Relaxed structures from a DFT study of interstitial W at the 30° Shockley partial in Si (Fd-3m)

They can include metastable forms and reference structures, such as a clean host or a free molecule. Learned potentials proposed many of the starting structures, and made any amorphous part.

The defect in the dipole's cell (Si576W), relaxed in r2SCAN:
577
Lattice="20.5541 -18.8822 0.9265 19.5229 18.8822 -0.7957 0 0 15.3992" pbc="T T T"
Si 11.992 9.03 -0.319
Si 27.561 9.839 -0.274
Si 16.499 5.888 -0.151
Si 25.382 6.668 -0.169
Si 25.363 9.019 -0.183
Si 14.233 9.809 -0.203
Si 14.259 12.177 -0.183
Si 16.55 3.532 -0.085
Si 23.227 3.53 -0.07
Si 23.171 5.882 -0.123
Si 18.724 6.667 -0.121
Si 18.707 9.024 -0.138
Si 20.931 9.806 -0.133
Si 20.939 12.163 -0.105
Si 23.158 12.949 -0.131
Si 16.501 12.952 -0.117
Si 23.193 15.305 -0.066
Si 21.019 2.74 -0.046
Si 16.559 15.311 -0.044
Si 18.801 16.105 -0.018
Si 12.379 -0.41 0.141
Si 18.914 -0.398 0.081
Si 14.551 0.389 0.068
Si 21.118 0.386 0.061
Si 12.422 -2.778 0.267
Si 25.758 -2.746 0.251
Si 28.088 -6.66 0.401
Si 10.289 -6.035 0.438
Si 10.284 -3.726 0.437
Si 30.329 -3.445 0.441
Si 30.323 -5.836 0.501
Si 8.045 -6.715 0.55
Si 5.876 -2.772 0.67
Si 32.602 -2.726 0.817
Si 5.951 -0.391 0.848
Si 3.786 0.41 0.941
Si 39.552 -0.409 1.066
Si 37.362 0.396 1.116
Si 4.063 2.764 1.163
Si 6.331 3.53 1.244
Si 32.827 -0.388 1.259
Si 6.376 5.895 1.319
Si 33.12 3.596 1.417
Si 33.134 5.925 1.482
Si 8.625 6.649 1.518
Si 28.681 6.756 1.555
Si 28.685 9.089 1.624
Si 10.875 9.842 1.578
Si 9.185 -0.623 1.717
Si 10.949 2.695 1.68
Si 30.915 2.876 1.657
Si 13.135 5.88 1.68
Si 26.501 5.89 1.749
Si 15.357 9.03 1.736
Si 13.173 3.517 1.762
Si 26.556 3.536 1.798
Si 19.843 5.88 1.812
Si 15.366 6.668 1.758
Si 22.06 6.663 1.804
Si 22.039 9.016 1.788
Si 17.589 9.809 1.783
Si 24.255 9.798 1.753
Si 24.254 12.148 1.776
Si 17.606 12.169 1.812
Si 19.836 12.953 1.829
Si 28.824 -0.379 1.936
Si 24.477 0.39 1.938
Si 17.68 2.744 1.863
Si 24.353 2.745 1.854
Si 19.897 3.526 1.869
Si 19.886 15.31 1.9
Si 22.112 16.107 1.883
Si 15.597 -0.399 2.042
Si 22.272 -0.401 1.976
Si 11.245 0.369 2.037
Si 17.802 0.391 2.004
Si 17.963 -16.117 2.096
Si 20.189 -15.32 2.078
Si 20.177 -3.537 2.113
Si 15.726 -2.753 2.129
Si 22.395 -2.754 2.118
Si 20.241 -12.963 2.151
Si 15.816 -12.163 2.203
Si 22.47 -12.178 2.168
Si 15.816 -9.813 2.233
Si 22.486 -9.819 2.197
Si 18.033 -9.029 2.194
Si 24.719 -9.04 2.244
Si 18.013 -6.675 2.181
Si 24.708 -6.678 2.222
Si 13.571 -5.903 2.244
Si 20.231 -5.892 2.17
Si 13.527 -3.551 2.193
Si 26.902 -3.527 2.217
Si 30.897 0.602 2.217
Si 26.94 -5.89 2.299
Si 9.169 -2.883 2.328
Si 29.127 -2.704 2.297
Si 29.2 -9.851 2.402
Si 11.394 -9.066 2.357
Si 11.378 -6.727 2.374
Si 31.45 -6.658 2.461
Si 6.941 -5.953 2.498
Si 6.96 -3.615 2.545
Si 33.7 -5.906 2.659
Si 33.744 -3.542 2.731
Si 7.255 0.366 2.697
Si 36.012 -2.772 2.813
Si 2.715 -0.406 2.859
Si 0.525 0.398 2.911
Si 36.286 -0.416 3.033
Si 34.119 0.386 3.114
Si 7.477 2.707 3.151
Si 34.189 2.769 3.297
Si 32.034 6.698 3.41
Si 9.747 3.434 3.536
Si 29.74 3.719 3.499
Si 9.752 5.825 3.477
Si 29.716 6.034 3.47
Si 11.992 9.031 3.532
Si 11.987 6.65 3.578
Si 14.231 9.814 3.649
Si 27.582 9.818 3.585
Si 14.317 2.737 3.728
Si 27.638 2.751 3.735
Si 16.494 5.884 3.699
Si 23.183 5.882 3.726
Si 18.72 6.665 3.728
Si 25.396 6.673 3.683
Si 18.706 9.022 3.71
Si 25.371 9.023 3.667
Si 20.93 9.807 3.715
Si 14.252 12.183 3.673
Si 20.945 12.164 3.742
Si 16.494 12.955 3.739
Si 23.167 12.95 3.716
Si 27.689 0.388 3.84
Si 21.027 2.742 3.802
Si 16.543 3.526 3.767
Si 23.236 3.528 3.776
Si 16.546 15.315 3.815
Si 23.215 15.309 3.779
Si 18.786 16.106 3.838
Si 18.956 -0.396 3.919
Si 25.517 -0.407 3.911
Si 14.439 0.387 3.949
Si 21.161 0.388 3.899
Si 21.273 -16.116 3.997
Si 16.877 -15.32 4.045
Si 23.516 -15.322 4.022
Si 19.056 -2.751 4.027
Si 12.226 -0.427 4.047
Si 16.92 -12.965 4.101
Si 23.575 -12.962 4.096
Si 19.138 -12.173 4.085
Si 19.143 -9.816 4.115
Si 21.368 -9.035 4.119
Si 21.348 -6.678 4.104
Si 16.9 -5.894 4.106
Si 23.574 -5.901 4.131
Si 16.848 -3.541 4.053
Si 23.522 -3.545 4.065
Si 12.415 -2.773 4.123
Si 25.741 -2.752 4.105
Si 25.818 -12.187 4.161
Si 25.843 -9.819 4.183
Si 14.7 -9.035 4.165
Si 14.689 -6.684 4.157
Si 12.497 -9.853 4.261
Si 28.083 -9.039 4.299
Si 28.092 -6.659 4.251
Si 10.244 -5.912 4.293
Si 30.331 -5.839 4.348
Si 10.225 -3.552 4.3
Si 30.344 -3.45 4.286
Si 8.044 -6.72 4.406
Si 5.917 -2.791 4.513
Si 6.131 -0.429 4.636
Si 32.631 -2.735 4.654
Si 3.923 0.392 4.744
Si 30.932 0.552 4.652
Si 33.002 -0.405 5.02
Si 39.489 -0.408 4.955
Si 37.296 0.395 5.02
Si 4.082 2.756 5.002
Si 6.345 3.52 5.077
Si 33.154 3.61 5.249
Si 6.385 5.888 5.16
Si 33.219 5.984 5.332
Si 30.933 2.758 5.383
W 30.922 5.181 5.426
Si 8.63 6.647 5.363
Si 10.874 9.843 5.429
Si 10.922 2.681 5.545
Si 13.126 5.869 5.533
Si 28.669 6.727 5.492
Si 28.699 9.058 5.495
Si 13.158 3.502 5.616
Si 26.529 3.538 5.645
Si 26.496 5.881 5.605
Si 15.36 6.661 5.608
Si 22.059 6.662 5.648
Si 15.355 9.024 5.584
Si 22.037 9.015 5.636
Si 17.589 9.805 5.632
Si 24.252 9.797 5.6
Si 24.25 12.145 5.629
Si 28.98 -0.362 5.69
Si 17.684 2.745 5.709
Si 24.336 2.741 5.715
Si 19.9 3.527 5.715
Si 19.843 5.881 5.658
Si 17.61 12.164 5.658
Si 19.84 12.951 5.675
Si 19.894 15.309 5.742
Si 22.122 16.107 5.723
Si 15.632 -0.4 5.846
Si 17.828 0.393 5.824
Si 24.443 0.388 5.833
Si 20.178 -15.32 5.936
Si 22.247 -0.403 5.856
Si 17.949 -16.118 5.956
Si 20.235 -12.962 6.005
Si 22.465 -12.174 6.021
Si 22.486 -9.814 6.048
Si 18.042 -9.02 6.046
Si 18.015 -6.668 6.035
Si 20.232 -5.889 6.023
Si 13.534 -3.554 6.041
Si 20.175 -3.536 5.966
Si 15.731 -2.753 5.97
Si 22.391 -2.755 5.971
Si 11.089 0.349 5.987
Si 15.877 -12.131 6.057
Si 15.821 -9.783 6.084
Si 24.72 -9.034 6.096
Si 24.714 -6.67 6.071
Si 13.576 -5.906 6.086
Si 26.949 -5.879 6.146
Si 26.917 -3.511 6.063
Si 29.154 -2.693 6.137
Si 11.388 -9.059 6.175
Si 11.379 -6.726 6.173
Si 29.201 -9.852 6.25
Si 31.445 -6.656 6.316
Si 9.143 -2.873 6.306
Si 6.936 -5.957 6.354
Si 6.942 -3.62 6.425
Si 33.691 -5.898 6.518
Si 33.73 -3.53 6.601
Si 35.993 -2.765 6.675
Si 2.777 -0.405 6.655
Si 0.583 0.398 6.72
Si 7.09 0.395 6.651
Si 36.15 -0.401 6.932
Si 9.141 -0.62 6.961
Si 33.944 0.427 7.043
Si 7.447 2.725 7.021
Si 34.148 2.785 7.174
Si 9.745 5.831 7.331
Si 32.051 6.761 7.315
Si 9.732 3.442 7.392
Si 29.883 3.504 7.367
Si 11.983 6.65 7.428
Si 11.992 9.03 7.38
Si 27.569 9.821 7.422
Si 16.499 5.888 7.548
Si 29.823 5.968 7.451
Si 25.374 6.666 7.523
Si 25.364 9.016 7.512
Si 14.232 9.81 7.496
Si 14.258 12.177 7.517
Si 27.856 0.437 7.631
Si 14.331 2.737 7.574
Si 27.67 2.788 7.55
Si 16.55 3.532 7.614
Si 23.222 3.529 7.631
Si 23.165 5.881 7.577
Si 18.724 6.667 7.577
Si 18.707 9.023 7.561
Si 20.93 9.806 7.565
Si 20.939 12.162 7.594
Si 23.159 12.949 7.568
Si 16.501 12.952 7.583
Si 23.193 15.305 7.634
Si 25.642 -0.389 7.73
Si 21.016 2.74 7.655
Si 16.559 15.311 7.656
Si 18.801 16.106 7.682
Si 21.287 -16.116 7.839
Si 12.379 -0.411 7.84
Si 18.915 -0.397 7.781
Si 14.551 0.389 7.767
Si 21.119 0.387 7.761
Si 16.855 -15.321 7.901
Si 23.528 -15.324 7.861
Si 23.581 -12.964 7.939
Si 19.137 -12.174 7.941
Si 16.842 -3.533 7.905
Si 23.534 -3.532 7.913
Si 19.05 -2.749 7.879
Si 16.916 -12.965 7.982
Si 25.823 -12.193 8.005
Si 19.145 -9.815 7.967
Si 25.845 -9.824 8.03
Si 14.707 -9.018 8.022
Si 21.37 -9.031 7.97
Si 14.685 -6.672 8.012
Si 21.356 -6.673 7.953
Si 16.896 -5.885 7.959
Si 23.583 -5.891 7.98
Si 12.422 -2.778 7.966
Si 25.761 -2.741 7.951
Si 12.493 -9.792 8.095
Si 28.083 -9.04 8.148
Si 28.088 -6.659 8.102
Si 10.288 -6.034 8.137
Si 10.283 -3.725 8.137
Si 30.329 -3.444 8.144
Si 30.323 -5.836 8.203
Si 8.049 -6.729 8.252
Si 5.877 -2.772 8.37
Si 32.598 -2.714 8.526
Si 5.951 -0.391 8.548
Si 3.787 0.41 8.639
Si 39.551 -0.408 8.765
Si 37.36 0.397 8.817
Si 4.063 2.764 8.862
Si 6.332 3.531 8.942
Si 32.817 -0.372 8.977
Si 6.377 5.895 9.018
Si 33.125 3.609 9.141
Si 33.141 5.939 9.191
Si 8.626 6.648 9.217
Si 28.665 6.724 9.346
Si 28.692 9.066 9.322
Si 10.875 9.841 9.278
Si 9.185 -0.623 9.416
Si 10.949 2.694 9.38
Si 30.919 2.893 9.359
Si 13.135 5.88 9.379
Si 26.476 5.89 9.445
Si 15.357 9.029 9.435
Si 24.255 9.797 9.447
Si 13.173 3.517 9.461
Si 26.549 3.541 9.487
Si 19.839 5.88 9.512
Si 15.367 6.667 9.457
Si 22.056 6.663 9.503
Si 22.038 9.016 9.487
Si 17.589 9.808 9.482
Si 24.254 12.147 9.474
Si 17.607 12.168 9.51
Si 19.837 12.952 9.528
Si 28.834 -0.369 9.639
Si 24.479 0.39 9.638
Si 17.678 2.744 9.563
Si 24.35 2.743 9.552
Si 19.895 3.526 9.569
Si 19.887 15.31 9.599
Si 22.112 16.106 9.582
Si 15.596 -0.399 9.742
Si 22.273 -0.4 9.676
Si 11.245 0.368 9.737
Si 17.802 0.392 9.704
Si 17.963 -16.116 9.795
Si 20.189 -15.32 9.778
Si 20.179 -3.535 9.812
Si 15.726 -2.752 9.829
Si 22.396 -2.752 9.817
Si 20.244 -12.963 9.854
Si 15.823 -12.155 9.914
Si 22.472 -12.178 9.869
Si 15.821 -9.806 9.932
Si 22.487 -9.818 9.897
Si 18.037 -9.025 9.894
Si 24.719 -9.038 9.944
Si 18.016 -6.671 9.88
Si 24.71 -6.676 9.922
Si 13.57 -5.901 9.945
Si 20.234 -5.889 9.87
Si 13.527 -3.549 9.894
Si 26.904 -3.523 9.917
Si 26.941 -5.887 9.999
Si 9.169 -2.883 10.028
Si 29.128 -2.698 9.998
Si 30.892 0.627 9.961
Si 29.2 -9.851 10.101
Si 11.392 -9.054 10.052
Si 11.373 -6.718 10.076
Si 31.45 -6.659 10.161
Si 6.943 -5.958 10.196
Si 6.961 -3.618 10.244
Si 33.7 -5.905 10.358
Si 33.744 -3.541 10.432
Si 7.255 0.367 10.396
Si 36.013 -2.775 10.514
Si 2.717 -0.407 10.558
Si 0.527 0.398 10.609
Si 36.29 -0.42 10.735
Si 34.126 0.382 10.825
Si 7.477 2.707 10.85
Si 34.204 2.762 11.013
Si 32.036 6.717 11.128
Si 9.747 3.434 11.236
Si 9.752 5.825 11.176
Si 11.992 9.03 11.231
Si 29.794 3.717 11.25
Si 29.797 6.023 11.253
Si 11.987 6.649 11.277
Si 14.231 9.812 11.347
Si 27.582 9.809 11.282
Si 14.316 2.737 11.428
Si 27.655 2.771 11.415
Si 16.493 5.884 11.4
Si 23.175 5.881 11.427
Si 18.719 6.665 11.428
Si 25.383 6.676 11.382
Si 18.706 9.022 11.41
Si 25.367 9.025 11.364
Si 20.931 9.807 11.414
Si 14.254 12.18 11.37
Si 20.945 12.164 11.441
Si 23.167 12.949 11.415
Si 16.496 12.953 11.438
Si 27.697 0.403 11.537
Si 21.027 2.742 11.502
Si 16.542 3.526 11.467
Si 23.235 3.528 11.476
Si 16.548 15.312 11.514
Si 23.215 15.308 11.478
Si 18.788 16.105 11.538
Si 18.956 -0.395 11.619
Si 25.525 -0.398 11.612
Si 14.438 0.387 11.649
Si 21.16 0.389 11.598
Si 21.276 -16.116 11.695
Si 16.886 -15.314 11.746
Si 23.518 -15.321 11.721
Si 19.057 -2.749 11.727
Si 12.225 -0.427 11.747
Si 16.922 -12.957 11.816
Si 23.577 -12.962 11.796
Si 19.141 -12.172 11.787
Si 19.146 -9.815 11.815
Si 21.369 -9.032 11.819
Si 21.351 -6.676 11.804
Si 16.903 -5.891 11.806
Si 23.576 -5.897 11.831
Si 16.849 -3.538 11.753
Si 23.526 -3.541 11.765
Si 12.414 -2.773 11.824
Si 25.745 -2.745 11.805
Si 25.819 -12.187 11.861
Si 12.511 -9.833 11.945
Si 25.843 -9.819 11.882
Si 14.714 -9.026 11.867
Si 14.693 -6.678 11.857
Si 28.083 -9.039 11.998
Si 28.092 -6.659 11.95
Si 10.243 -5.91 11.996
Si 30.33 -5.84 12.047
Si 10.223 -3.55 12.002
Si 30.344 -3.451 11.984
Si 8.046 -6.725 12.104
Si 5.917 -2.79 12.21
Si 6.131 -0.428 12.334
Si 32.629 -2.737 12.354
Si 3.923 0.392 12.444
Si 30.938 0.613 12.417
Si 32.987 -0.407 12.721
Si 39.495 -0.408 12.654
Si 37.303 0.395 12.717
Si 4.083 2.756 12.702
Si 6.346 3.52 12.776
Si 6.385 5.888 12.86
Si 33.134 3.614 12.954
Si 33.144 5.951 13.03
Si 30.935 2.865 13.078
Si 8.631 6.646 13.063
Si 10.874 9.843 13.128
Si 10.921 2.681 13.245
Si 13.126 5.87 13.233
Si 28.695 6.724 13.206
Si 28.689 9.061 13.204
Si 13.157 3.502 13.316
Si 26.543 3.546 13.342
Si 26.499 5.898 13.299
Si 15.36 6.661 13.309
Si 22.058 6.664 13.35
Si 15.355 9.024 13.283
Si 22.037 9.016 13.336
Si 17.589 9.804 13.332
Si 24.252 9.797 13.301
Si 24.249 12.146 13.329
Si 28.988 -0.358 13.389
Si 17.684 2.745 13.409
Si 24.345 2.746 13.412
Si 19.9 3.527 13.415
Si 19.842 5.881 13.359
Si 17.611 12.164 13.358
Si 19.841 12.951 13.375
Si 19.895 15.308 13.442
Si 22.123 16.107 13.422
Si 15.631 -0.4 13.546
Si 17.827 0.393 13.524
Si 24.443 0.391 13.532
Si 20.185 -15.319 13.635
Si 22.247 -0.402 13.555
Si 17.958 -16.117 13.655
Si 20.239 -12.961 13.705
Si 22.468 -12.173 13.721
Si 22.486 -9.814 13.748
Si 18.039 -9.025 13.745
Si 18.014 -6.672 13.734
Si 20.231 -5.891 13.722
Si 13.533 -3.555 13.741
Si 20.175 -3.536 13.665
Si 15.731 -2.754 13.67
Si 22.391 -2.754 13.671
Si 11.088 0.35 13.688
Si 15.83 -12.154 13.753
Si 15.824 -9.806 13.782
Si 24.72 -9.033 13.795
Si 24.715 -6.67 13.771
Si 13.576 -5.907 13.786
Si 26.949 -5.878 13.845
Si 26.918 -3.51 13.763
Si 29.155 -2.69 13.832
Si 29.201 -9.853 13.95
Si 11.39 -9.068 13.876
Si 11.379 -6.731 13.873
Si 31.445 -6.657 14.014
Si 6.933 -5.954 14.049
Si 9.142 -2.871 14.007
Si 6.941 -3.618 14.121
Si 33.693 -5.903 14.215
Si 33.734 -3.537 14.295
Si 7.09 0.395 14.35
Si 35.995 -2.768 14.373
Si 2.778 -0.406 14.355
Si 0.585 0.398 14.42
Si 36.16 -0.405 14.628
Si 9.14 -0.619 14.662
Si 33.954 0.414 14.729
Si 7.447 2.725 14.721
Si 34.164 2.775 14.857
Si 9.745 5.831 15.031
Si 32.038 6.715 14.977
Si 9.731 3.443 15.092
Si 29.855 3.541 15.086
Si 29.842 5.902 15.073
Si 11.983 6.65 15.128
Si 27.846 0.419 15.327
Si 14.331 2.737 15.274
Si 27.663 2.765 15.261
Si 25.634 -0.396 15.429
Si 21.29 -16.116 15.539
Si 16.864 -15.319 15.598
Si 23.53 -15.323 15.562
Si 23.582 -12.964 15.639
Si 19.133 -12.175 15.637
Si 16.84 -3.537 15.605
Si 23.532 -3.536 15.612
Si 19.048 -2.751 15.579
Si 16.911 -12.961 15.664
Si 25.824 -12.193 15.705
Si 19.144 -9.817 15.666
Si 25.845 -9.824 15.73
Si 14.708 -9.033 15.717
Si 21.368 -9.032 15.67
Si 14.682 -6.683 15.71
Si 21.354 -6.675 15.653
Si 16.893 -5.891 15.658
Si 23.581 -5.893 15.68
Si 12.495 -9.821 15.799
Si 28.083 -9.041 15.847
